Relaxed structures from a DFT study of interstitial H near the interface of amorphous Al2O3 on amorphous InGa3Zn2O8

They can include metastable forms and reference structures, such as a clean host or a free molecule. Learned potentials proposed many of the starting structures, and made any amorphous part.

A periodic cell (Al52Ga30HIn10O158Zn20, charge +1), relaxed in r2SCAN:
271
Lattice="11 0 0 0 11 0 0 0 25.3497" pbc="T T T"
Ga 8.358 3.908 0.235
O 7.844 9.37 0.235
O 0.268 9.901 0.282
In 2.517 3.91 0.416
Zn 7.511 0.318 0.718
Zn 3.598 0.673 0.68
O 5.613 7.199 0.768
Ga 9.566 9.095 0.93
Ga 5.537 5.245 0.978
Ga 3.419 7.345 1.027
O 5.778 3.202 1.219
O 3.675 5.472 1.176
O 8.915 5.471 1.19
O 1.494 7.722 1.21
In 10.954 6.19 1.251
O 8.974 2.836 1.628
O 0.345 0.994 1.742
O 2.981 2.3 1.667
Zn 10.922 2.878 1.675
O 3.285 10.104 1.74
Zn 1.433 9.706 1.891
O 8.94 10.551 2.149
O 6.231 0.366 2.206
O 0.749 4.474 2.345
O 9.837 7.804 2.343
Ga 6.016 2.116 2.638
O 5.971 5.518 2.839
Zn 8.272 6.435 2.783
O 3.891 7.829 2.817
Ga 10.266 0.387 3.119
O 7.216 7.998 3.212
Zn 8.666 3.726 3.266
Ga 2.798 2.032 3.444
Ga 5.573 7.287 3.386
Ga 3.817 9.865 3.475
In 7.219 10.023 3.49
O 0.356 9.849 3.58
O 4.619 2.565 3.884
Zn 4.715 4.592 3.912
O 0.916 6.718 3.926
O 7.259 2.493 3.953
Ga 10.704 8.097 3.962
O 2.857 0.371 4.121
Ga 1.229 4.809 4.096
O 9.992 1.821 4.287
O 8.698 5.269 4.334
Zn 2.759 7.152 4.385
O 5.355 9.809 4.481
O 1.724 2.936 4.589
O 3.062 5.205 4.715
O 8.557 10.691 4.962
O 2.855 8.953 5.088
Zn 1.547 10.462 5.105
Ga 8.284 1.545 5.198
O 5.031 7.264 5.207
Ga 5.43 2.486 5.591
O 5.858 4.289 5.661
O 10.093 8.059 5.68
O 0.484 4.652 5.848
Zn 10.738 2.82 5.851
Ga 4.495 8.894 6.055
O 6.617 1.21 6.156
In 7.786 4.989 6.227
Zn 4.771 5.877 6.437
O 8.76 2.872 6.495
In 2.416 3.862 6.553
Zn 10.708 6.287 6.551
O 0.477 10.397 6.638
In 9.028 9.583 6.688
O 4.005 2.426 6.785
O 4.417 10.489 7.113
O 6.998 9.201 7.24
O 1.319 7.044 7.379
Ga 6.216 10.842 7.354
O 0.968 2.405 7.477
O 9.153 5.79 7.509
Ga 0.786 8.741 7.494
O 6.293 6.069 7.67
O 3.609 5.112 7.78
Zn 1.498 0.521 7.903
O 4.138 8.087 7.884
O 8.818 0.261 8.079
In 7.987 2.201 8.426
O 10.116 8.853 8.404
Ga 4.406 1.888 8.492
O 6.093 1.138 8.736
Zn 2.8 6.727 8.679
O 1.896 9.574 8.724
In 6.134 7.866 8.831
Ga 3.768 9.822 8.845
Ga 5.447 4.858 8.918
O 7.122 3.993 9.007
O 3.115 0.774 9.136
Ga 0.371 2.695 9.225
Zn 8.802 5.026 9.219
O 9.638 3.157 9.537
O 4.524 3.325 9.646
O 0.214 0.832 9.774
O 1.579 3.98 9.812
Ga 9.531 7.904 9.828
O 5.382 9.671 9.781
Ga 9.513 10.964 9.773
O 4.912 6.293 10.012
O 7.774 7.609 10.066
O 9.94 6.206 10.391
Zn 1.111 10.173 10.424
H 2.661 1.289 10.501
Zn 6.286 0.194 10.59
O 8.167 0.942 10.617
O 1.963 6.896 10.565
Ga 3.115 3.529 10.772
O 10.153 9.495 10.932
In 0.637 5.36 11.188
O 2.795 9.71 11.191
O 2.515 1.819 11.377
In 9.158 2.548 11.684
Zn 8.013 6.34 11.697
Ga 4.637 6.325 11.823
Ga 2.255 8.119 11.925
O 5.268 0.963 12.066
O 0.037 3.447 12.055
O 8.26 4.444 12.104
O 3.594 4.715 12.071
Zn 3.652 0.016 12.386
O 6.255 6.849 12.456
Ga 1.063 1.526 12.69
O 10.306 0.972 12.764
O 3.641 7.467 12.943
O 8.627 7.889 12.917
Ga 9.98 9.135 12.852
O 0.717 8.304 13.037
O 0.61 5.629 13.271
O 1.987 0.037 13.396
Ga 6.192 1.814 13.381
O 8.049 2.059 13.586
O 6.033 3.641 13.611
Ga 6.867 8.237 13.551
Zn 4.16 4.08 13.774
Al 7.864 4.08 13.794
O 6.649 10.03 13.76
Al 0.211 4.02 13.868
O 1.46 2.733 13.964
Al 0.723 7.021 14.301
O 9.781 10.012 14.453
Ga 9.477 0.912 14.568
O 9.563 3.957 14.565
O 7.563 5.595 14.767
Al 3.823 7.491 14.817
O 4.274 5.685 14.988
O 3.436 9.304 15.036
O 5.573 1.345 15.11
O 5.833 7.608 15.072
Al 2.058 10.463 15.059
O 2.166 6.782 15.21
Al 6.538 10.83 15.3
O 10.387 7.26 15.38
O 3.368 3.407 15.496
Al 5.946 5.78 15.598
O 0.904 4.277 15.748
O 10.616 1.887 15.833
Al 1.569 2.483 15.764
Al 2.606 5.115 15.823
Al 8.812 6.485 15.753
O 8.126 0.352 15.909
O 2.379 0.921 15.993
Al 10.021 8.99 15.978
O 0.769 9.64 16.004
O 8.317 8.22 16.057
Al 4.873 2.677 16.16
Al 9.863 3.524 16.357
O 5.903 4.112 16.45
O 5.803 9.796 16.496
Al 6.657 8.213 16.725
Al 4.133 9.365 16.691
O 9.075 5.149 16.916
O 8.185 2.844 16.951
O 4.113 7.642 16.956
O 6.786 6.367 17.152
Al 7.406 4.397 17.36
Al 8.072 1.185 17.477
O 2.672 5.29 17.569
O 3.009 10.192 17.641
O 4.427 1.94 17.653
O 1.672 2.565 17.717
Al 1.26 9.626 17.736
Al 2.805 1.018 17.892
Al 2.967 6.966 18.121
O 10.292 9.123 18.053
O 10.454 3.461 18.158
O 1.509 7.955 18.201
O 6.644 0.604 18.327
Al 1.322 4.321 18.348
O 9.486 0.808 18.468
Al 0.051 1.794 18.507
O 6.956 8.533 18.451
O 1.027 0.212 18.551
O 0.248 5.719 18.576
Al 9.585 5.053 18.932
Al 7.364 6.829 18.921
Al 10.874 7.431 18.926
O 9.116 6.865 19.035
O 7.625 4.777 19.074
Al 5.248 1.556 19.212
Al 9.568 10.236 19.328
Al 6.487 10.055 19.38
O 3.508 0.94 19.658
O 4.837 9.347 19.654
O 3.568 6.787 19.751
O 6.07 2.913 20.131
O 2.005 4.23 20.062
O 6.071 6.439 20.077
O 0.596 1.899 20.22
O 8.074 10.072 20.219
Al 1.107 0.15 20.459
Al 6.249 4.701 20.527
O 5.821 0.462 20.624
Al 5.015 7.827 20.638
O 2.222 9.742 20.585
O 9.885 4.707 20.661
O 0.291 7.507 20.651
O 10.561 10.316 20.748
Al 3.899 10.48 20.671
Al 3.045 5.496 20.813
Al 1.403 3.028 21.247
O 4.474 4.611 21.395
Al 6.669 1.819 21.491
Al 0.133 5.842 21.52
Al 1.829 8.153 21.526
O 6.359 8.573 21.616
O 1.89 6.244 21.911
O 3.691 8.171 21.885
Al 7.709 9.572 21.89
O 8.349 2.348 21.984
O 7.283 4.884 22.034
Al 8.973 4.217 22.144
O 1.11 0.408 22.258
O 2.783 2.45 22.256
O 0.491 3.972 22.392
O 4.016 10.929 22.484
Al 10.729 10.18 22.577
Al 4.223 3.399 22.666
O 9.199 9.062 22.717
O 9.872 6.047 22.755
O 7.199 0.1 22.856
O 5.714 2.462 22.851
Al 2.579 0.822 23.043
O 0.913 8.828 23.035
Al 8.531 1.356 23.472
Al 6.659 5.764 23.453
O 5.085 6.387 23.474
Al 9.325 7.478 23.55
Al 4.281 7.902 23.497
Al 5.468 10.802 23.536
O 10.042 0.482 23.868
O 9.322 3.794 23.955
Al 0.089 3.978 24.072
O 7.659 7.11 24.054
O 5.45 9.14 24.154
O 4.107 3.494 24.428
O 2.157 0.551 24.698
O 2.952 8.014 24.656
Al 5.764 2.609 24.777
O 6.691 4.58 24.84
Al 1.123 8.389 24.786
O 5.185 0.868 24.915
O 7.59 1.919 24.881
O 0.961 5.178 25.009
O 10.332 7.704 24.999
O 0.566 2.606 25.08
Al 6.641 8.187 25.073
Al 0.444 0.758 25.22

A periodic cell (Al52Ga30HIn10O158Zn20, net moment 1 μB), relaxed in r2SCAN:
271
Lattice="11 0 0 0 11 0 0 0 25.3497" pbc="T T T"
Ga 8.345 3.917 0.221
O 7.855 9.386 0.2
O 0.262 9.905 0.26
In 2.485 3.908 0.449
Zn 7.575 0.343 0.719
Zn 3.582 0.68 0.683
O 5.575 7.198 0.691
Ga 9.568 9.088 0.921
Ga 5.516 5.233 0.952
Ga 3.427 7.355 0.983
O 3.663 5.479 1.142
O 8.942 5.472 1.133
O 5.768 3.192 1.197
O 1.502 7.733 1.173
In 10.98 6.191 1.259
O 8.959 2.823 1.588
O 2.973 2.286 1.669
Zn 10.902 2.852 1.702
O 3.284 10.083 1.696
O 0.341 0.973 1.758
Zn 1.425 9.716 1.884
O 8.974 10.557 2.118
O 6.263 0.348 2.169
O 0.797 4.441 2.298
O 9.855 7.798 2.319
Ga 6.032 2.094 2.61
O 6.004 5.512 2.776
Zn 8.288 6.403 2.75
O 3.924 7.817 2.763
O 7.245 8.01 3.049
Ga 10.269 0.369 3.171
Zn 8.7 3.671 3.27
Ga 5.618 7.288 3.313
Ga 3.852 9.844 3.419
Ga 2.821 2.005 3.454
In 7.288 10.018 3.474
O 0.372 9.823 3.585
O 0.943 6.702 3.815
O 4.643 2.537 3.854
O 7.282 2.455 3.919
Zn 4.788 4.575 3.906
Ga 10.707 8.058 3.954
O 2.87 0.327 4.103
Ga 1.265 4.797 4.057
O 10.008 1.893 4.247
O 8.728 5.25 4.283
Zn 2.786 7.121 4.299
O 5.415 9.753 4.379
O 1.75 2.935 4.577
O 3.104 5.204 4.65
O 8.708 10.693 4.901
O 2.953 8.892 5.021
O 5.174 7.207 5.139
Zn 1.603 10.318 5.093
Ga 8.318 1.536 5.194
Ga 5.482 2.44 5.556
O 5.915 4.245 5.611
O 10.097 8.022 5.657
O 0.532 4.71 5.808
Zn 10.717 2.913 5.854
Ga 4.623 8.837 5.95
O 6.654 1.121 6.062
In 7.848 4.986 6.201
Zn 4.848 5.85 6.402
O 8.764 2.867 6.494
In 2.459 3.888 6.515
Zn 10.79 6.337 6.617
O 4.031 2.401 6.725
In 9.182 9.607 6.705
O 0.651 10.32 6.72
O 4.554 10.433 6.984
O 7.149 9.175 7.208
O 0.976 2.464 7.436
Ga 6.336 10.809 7.352
O 9.236 5.721 7.491
O 1.393 7.05 7.482
Zn 1.703 0.66 7.591
O 6.377 5.99 7.621
O 3.688 5.075 7.738
O 4.287 8.025 7.746
Ga 0.916 8.753 7.777
O 8.925 0.281 8.093
Ga 4.477 1.914 8.44
In 8.077 2.233 8.496
O 10.178 8.858 8.488
O 6.158 1.156 8.676
Zn 2.96 6.712 8.669
In 6.265 7.808 8.745
Ga 3.923 9.742 8.667
O 3.174 0.721 8.88
Ga 5.508 4.824 8.932
O 2.115 9.429 8.953
O 7.179 4.005 9.143
Ga 0.404 2.704 9.208
Zn 8.841 5.152 9.271
O 9.702 3.239 9.572
O 5.534 9.668 9.637
O 4.552 3.286 9.657
O 1.638 3.932 9.849
Ga 9.612 10.936 9.814
O 0.256 0.904 9.87
O 4.916 6.315 9.905
Ga 9.588 7.881 9.925
O 7.871 7.234 9.954
Zn 1.912 10.98 10.285
O 10.232 6.232 10.351
Zn 6.33 0.23 10.546
O 8.222 1.014 10.581
O 2.333 6.916 10.734
Ga 3.134 3.334 10.804
O 9.796 9.455 11.006
In 0.862 5.378 11.224
O 3.018 9.841 11.341
O 2.516 1.761 11.542
Ga 4.281 6.484 11.645
In 9.189 2.612 11.658
Zn 7.753 6.306 11.72
O 5.341 1.046 12.027
O 3.498 4.714 12.004
Ga 2.2 8.366 11.958
O 0.084 3.45 12.178
O 8.294 4.499 12.153
O 5.984 6.916 12.375
Zn 3.674 0.228 12.502
Ga 1.026 1.516 12.651
O 10.273 1.03 12.831
Ga 9.812 9.078 12.845
O 3.481 7.539 13.044
O 8.453 7.818 12.976
O 0.612 8.332 13.009
O 0.708 5.634 13.325
Ga 6.221 1.853 13.373
O 1.947 0.074 13.491
Ga 6.683 8.243 13.498
O 8.059 2.104 13.631
O 6.085 3.673 13.64
Zn 4.337 4.35 13.643
Al 7.867 4.119 13.819
O 6.556 10.043 13.764
Al 0.172 4.081 13.915
O 1.428 2.668 14.093
H 2.399 2.909 14.296
Al 0.731 7.075 14.288
O 9.679 9.997 14.442
Ga 9.377 0.895 14.537
O 9.54 4.041 14.631
O 7.499 5.623 14.794
Al 3.75 7.553 14.857
O 4.228 5.756 15.023
O 5.523 1.369 15.085
O 5.794 7.648 15.107
O 3.384 9.352 15.134
Al 2.007 10.495 15.126
O 3.394 3.45 15.275
O 2.106 6.823 15.306
O 10.351 7.277 15.336
Al 6.455 10.84 15.3
Al 5.893 5.839 15.639
Al 8.785 6.502 15.722
O 0.897 4.255 15.778
Al 2.585 5.121 15.801
O 8.047 0.368 15.915
O 10.474 1.918 15.877
Al 9.968 8.996 15.95
Al 1.242 2.415 15.96
O 0.684 9.684 16.042
O 2.252 0.983 16.065
Al 4.815 2.71 16.103
O 8.302 8.213 16.127
Al 9.698 3.546 16.413
O 5.812 4.157 16.468
O 5.755 9.821 16.53
Al 6.628 8.244 16.75
Al 4.09 9.387 16.782
O 8.986 5.187 16.941
O 8.06 2.873 16.974
O 4.081 7.664 17.006
O 6.704 6.392 17.203
Al 7.303 4.451 17.393
Al 7.987 1.199 17.482
O 4.345 1.992 17.621
O 2.647 5.274 17.562
O 2.922 10.234 17.666
O 1.563 2.594 17.795
Al 1.178 9.648 17.781
Al 2.737 1.051 17.924
Al 2.908 6.965 18.115
O 10.259 9.138 18.117
O 10.339 3.474 18.181
O 1.46 7.967 18.208
O 6.564 0.624 18.333
Al 1.28 4.365 18.365
O 9.402 0.836 18.487
O 6.918 8.563 18.482
O 0.942 0.251 18.592
Al 10.94 1.829 18.608
O 0.186 5.738 18.554
Al 10.822 7.45 18.947
Al 9.522 5.077 18.955
Al 7.314 6.862 18.953
O 7.571 4.8 19.104
O 9.065 6.882 19.083
Al 5.189 1.587 19.191
Al 6.429 10.071 19.422
Al 9.522 10.263 19.352
O 4.756 9.374 19.607
O 3.453 0.983 19.656
O 3.513 6.797 19.746
O 6.026 2.923 20.118
O 1.954 4.263 20.072
O 6.013 6.457 20.092
O 8.03 10.136 20.23
O 0.523 1.928 20.285
Al 1.053 0.17 20.492
Al 6.198 4.713 20.536
O 5.744 0.476 20.616
Al 4.955 7.854 20.605
O 2.171 9.768 20.577
O 9.867 4.709 20.669
O 0.263 7.504 20.662
Al 3.853 10.508 20.665
Al 3.012 5.519 20.829
O 10.508 10.344 20.777
Al 1.378 3.057 21.269
O 4.429 4.606 21.381
Al 6.627 1.82 21.481
Al 1.794 8.174 21.529
O 6.314 8.648 21.527
Al 0.112 5.844 21.552
O 1.87 6.271 21.932
O 3.658 8.211 21.862
Al 7.678 9.601 21.89
O 8.311 2.362 21.953
O 7.249 4.895 22.026
Al 8.932 4.229 22.138
O 1.08 0.418 22.28
O 2.753 2.461 22.258
O 0.489 4.017 22.406
O 3.976 10.941 22.477
Al 10.688 10.196 22.603
Al 4.191 3.413 22.675
O 9.16 9.07 22.713
O 7.161 0.132 22.828
O 5.682 2.478 22.837
O 9.825 6.052 22.754
O 0.881 8.842 23.025
Al 2.551 0.836 23.057
Al 6.63 5.779 23.444
O 5.056 6.397 23.38
Al 8.511 1.394 23.457
Al 4.269 7.917 23.467
Al 5.438 10.82 23.522
Al 9.297 7.488 23.553
O 10.003 0.493 23.866
O 9.3 3.764 23.925
O 7.624 7.132 24.029
Al 0.066 3.976 24.084
O 5.451 9.149 24.109
O 4.08 3.506 24.431
O 2.941 8.029 24.615
O 2.136 0.562 24.705
Al 5.735 2.606 24.771
O 6.674 4.594 24.82
Al 1.112 8.396 24.774
O 5.14 0.88 24.889
O 7.557 1.928 24.858
O 0.948 5.182 24.994
O 10.325 7.71 24.981
O 0.535 2.601 25.083
Al 6.633 8.217 25.066
Al 0.428 0.76 25.24

A periodic cell (Al52Ga30HIn10O158Zn20, net moment 1 μB), relaxed in r2SCAN:
271
Lattice="11 0 0 0 11 0 0 0 25.3497" pbc="T T T"
Ga 8.352 3.919 0.222
O 7.864 9.381 0.202
O 0.276 9.91 0.275
In 2.499 3.909 0.436
Zn 7.572 0.335 0.709
Zn 3.59 0.675 0.681
O 5.587 7.2 0.68
Ga 5.53 5.241 0.948
Ga 9.579 9.093 0.919
Ga 3.441 7.356 0.987
O 3.674 5.479 1.139
O 8.944 5.484 1.12
O 5.782 3.198 1.198
In 10.982 6.198 1.239
O 1.515 7.733 1.174
O 8.965 2.835 1.599
O 2.982 2.29 1.664
Zn 10.909 2.865 1.704
O 3.284 10.091 1.711
O 0.349 0.985 1.767
Zn 1.43 9.706 1.903
O 8.979 10.561 2.113
O 6.262 0.351 2.159
O 0.791 4.463 2.297
O 9.863 7.801 2.317
Ga 6.028 2.093 2.607
Zn 8.294 6.406 2.743
O 6.005 5.519 2.776
O 3.934 7.821 2.767
O 7.25 8.006 3.066
Ga 10.273 0.371 3.169
Zn 8.685 3.67 3.279
Ga 5.621 7.291 3.333
Ga 2.813 2.009 3.447
Ga 3.847 9.858 3.436
In 7.282 10.021 3.454
O 0.371 9.827 3.6
O 0.956 6.727 3.833
O 7.269 2.447 3.931
O 4.639 2.538 3.85
Zn 4.779 4.573 3.886
Ga 1.265 4.824 4.05
Ga 10.705 8.066 3.958
O 2.856 0.338 4.113
O 9.999 1.886 4.255
O 8.722 5.253 4.282
Zn 2.8 7.141 4.308
O 5.417 9.769 4.382
O 1.742 2.955 4.557
O 3.109 5.216 4.65
O 8.687 10.691 4.887
O 2.959 8.911 5.035
Zn 1.604 10.336 5.127
Ga 8.314 1.531 5.205
O 5.167 7.222 5.157
Ga 5.494 2.447 5.547
O 5.907 4.261 5.594
O 10.054 7.995 5.648
Zn 10.708 2.936 5.827
O 0.527 4.728 5.798
Ga 4.637 8.863 5.966
O 6.661 1.14 6.1
In 7.825 5.003 6.195
Zn 4.827 5.843 6.396
O 8.759 2.887 6.485
In 2.458 3.88 6.489
Zn 10.76 6.327 6.617
O 4.045 2.435 6.713
In 9.122 9.578 6.667
O 0.566 10.301 6.7
O 4.557 10.454 6.996
O 7.09 9.147 7.187
O 0.963 2.5 7.417
Ga 6.344 10.816 7.394
O 9.204 5.722 7.502
O 6.336 5.986 7.636
O 1.312 7.058 7.557
Zn 1.517 0.624 7.722
O 3.648 5.089 7.739
O 4.237 8.05 7.766
Ga 0.85 8.769 7.802
O 8.794 0.269 8.031
Ga 4.433 1.921 8.429
In 8.025 2.244 8.462
O 10.101 8.941 8.521
O 6.115 1.179 8.698
Zn 2.944 6.738 8.66
Ga 3.875 9.784 8.666
In 6.205 7.807 8.757
O 3.132 0.744 8.879
Ga 5.452 4.818 8.945
O 2.051 9.5 8.938
Ga 0.336 2.748 9.154
O 7.122 3.996 9.156
Zn 8.771 5.159 9.277
O 9.635 3.224 9.574
O 5.503 9.688 9.627
O 0.233 0.872 9.652
O 4.466 3.284 9.664
Ga 9.59 10.89 9.715
O 4.891 6.302 9.935
Ga 9.513 7.915 9.942
O 1.541 3.91 9.98
O 7.813 7.239 9.965
Zn 1.899 0.063 10.332
O 10.17 6.266 10.334
Zn 6.306 0.234 10.546
O 8.206 0.955 10.546
O 2.351 6.977 10.715
Ga 3.091 3.3 10.863
O 9.774 9.473 11.015
In 0.859 5.569 11.193
O 3.03 9.861 11.308
O 2.369 1.723 11.574
In 9.053 2.554 11.649
H 0.589 3.146 11.733
Zn 7.734 6.291 11.734
Ga 4.304 6.439 11.696
O 5.329 1.066 12.041
O 3.497 4.684 12.043
Ga 2.229 8.402 11.974
O 10.867 3.684 12.086
O 8.2 4.46 12.147
O 5.989 6.923 12.392
Zn 3.759 0.129 12.54
O 10.306 1.078 12.814
Ga 9.81 9.08 12.848
Ga 1.119 1.282 12.938
O 8.452 7.821 12.979
O 0.616 8.319 12.979
O 3.49 7.54 13.05
O 0.741 5.644 13.308
Ga 6.187 1.859 13.422
Ga 6.686 8.237 13.523
O 8.039 2.098 13.623
O 2.069 10.879 13.578
O 6.008 3.669 13.702
Zn 4.153 4.182 13.746
Al 7.834 4.104 13.836
O 6.519 10.036 13.782
O 1.323 2.726 13.995
Al 0.193 4.103 13.959
Al 0.762 7.08 14.284
O 9.724 10.02 14.436
Ga 9.434 0.937 14.585
O 9.536 4.038 14.606
O 7.503 5.612 14.799
Al 3.79 7.529 14.867
O 4.223 5.719 15.029
O 5.515 1.356 15.127
O 5.802 7.617 15.125
O 3.483 9.299 15.195
O 2.127 6.852 15.322
O 10.365 7.273 15.307
Al 2.117 10.428 15.267
Al 6.466 10.83 15.328
O 3.316 3.437 15.483
Al 5.895 5.803 15.646
Al 8.806 6.485 15.719
Al 1.524 2.534 15.798
O 0.88 4.322 15.772
Al 2.578 5.154 15.848
O 8.066 0.372 15.91
O 10.552 1.919 15.882
Al 9.996 8.988 15.932
O 2.332 0.982 16.044
O 8.33 8.208 16.118
O 0.716 9.642 16.062
Al 4.815 2.708 16.164
Al 9.79 3.542 16.396
O 5.84 4.139 16.497
O 5.808 9.795 16.567
Al 6.669 8.214 16.769
O 9.034 5.181 16.935
Al 4.157 9.333 16.865
O 8.121 2.869 16.965
O 4.137 7.615 17.079
O 6.749 6.372 17.2
Al 7.357 4.434 17.384
Al 8.02 1.2 17.486
O 2.646 5.285 17.602
O 2.925 10.217 17.622
O 4.383 1.958 17.663
O 1.623 2.605 17.751
Al 1.186 9.622 17.808
Al 2.754 1.051 17.916
O 10.287 9.126 18.142
O 10.396 3.483 18.181
Al 2.929 6.952 18.163
O 1.488 7.956 18.252
O 6.607 0.611 18.353
Al 1.289 4.345 18.379
O 9.448 0.831 18.465
Al 0.002 1.821 18.519
O 6.953 8.535 18.503
O 0.981 0.243 18.571
O 0.213 5.737 18.586
Al 9.555 5.064 18.96
Al 7.341 6.831 18.964
Al 10.838 7.441 18.974
O 7.6 4.779 19.103
O 9.088 6.865 19.1
Al 5.215 1.554 19.213
Al 9.551 10.277 19.349
Al 6.458 10.039 19.445
O 4.761 9.359 19.573
O 3.461 0.95 19.666
O 3.536 6.786 19.789
O 6.051 2.896 20.137
O 1.972 4.258 20.091
O 6.036 6.436 20.101
O 0.557 1.928 20.233
O 8.066 10.154 20.235
Al 1.081 0.182 20.472
Al 6.221 4.689 20.536
O 5.758 0.446 20.631
Al 4.972 7.84 20.595
O 2.178 9.757 20.575
O 9.885 4.701 20.679
O 0.275 7.496 20.691
Al 3.865 10.477 20.671
O 10.539 10.348 20.772
Al 3.03 5.5 20.856
Al 1.388 3.035 21.262
O 4.455 4.589 21.39
Al 6.654 1.792 21.492
Al 1.81 8.171 21.535
O 6.338 8.675 21.474
Al 0.136 5.829 21.562
O 3.682 8.238 21.86
Al 7.706 9.61 21.886
O 8.335 2.355 21.956
O 7.269 4.882 22.029
O 1.894 6.268 21.955
Al 8.949 4.21 22.137
O 1.093 0.439 22.266
O 2.769 2.455 22.258
O 0.504 3.995 22.408
O 3.987 10.937 22.483
Al 10.713 10.206 22.592
Al 4.213 3.391 22.672
O 9.184 9.072 22.71
O 7.184 0.137 22.83
O 5.701 2.453 22.846
O 9.854 6.036 22.775
O 0.906 8.859 23.032
Al 2.564 0.833 23.053
Al 6.645 5.778 23.434
O 5.078 6.412 23.363
Al 8.54 1.408 23.468
Al 9.32 7.487 23.546
Al 4.283 7.927 23.465
Al 5.453 10.829 23.517
O 10.026 0.496 23.873
O 9.312 3.741 23.929
O 7.642 7.133 24.013
Al 0.078 3.973 24.082
O 5.478 9.153 24.092
O 4.099 3.502 24.428
O 2.961 8.039 24.621
O 2.145 0.56 24.703
Al 5.749 2.602 24.773
O 6.685 4.598 24.817
Al 1.131 8.41 24.778
O 5.156 0.873 24.898
O 7.57 1.928 24.866
O 0.96 5.181 24.989
O 10.341 7.719 24.979
O 0.551 2.605 25.093
Al 6.649 8.213 25.053
Al 0.441 0.763 25.247
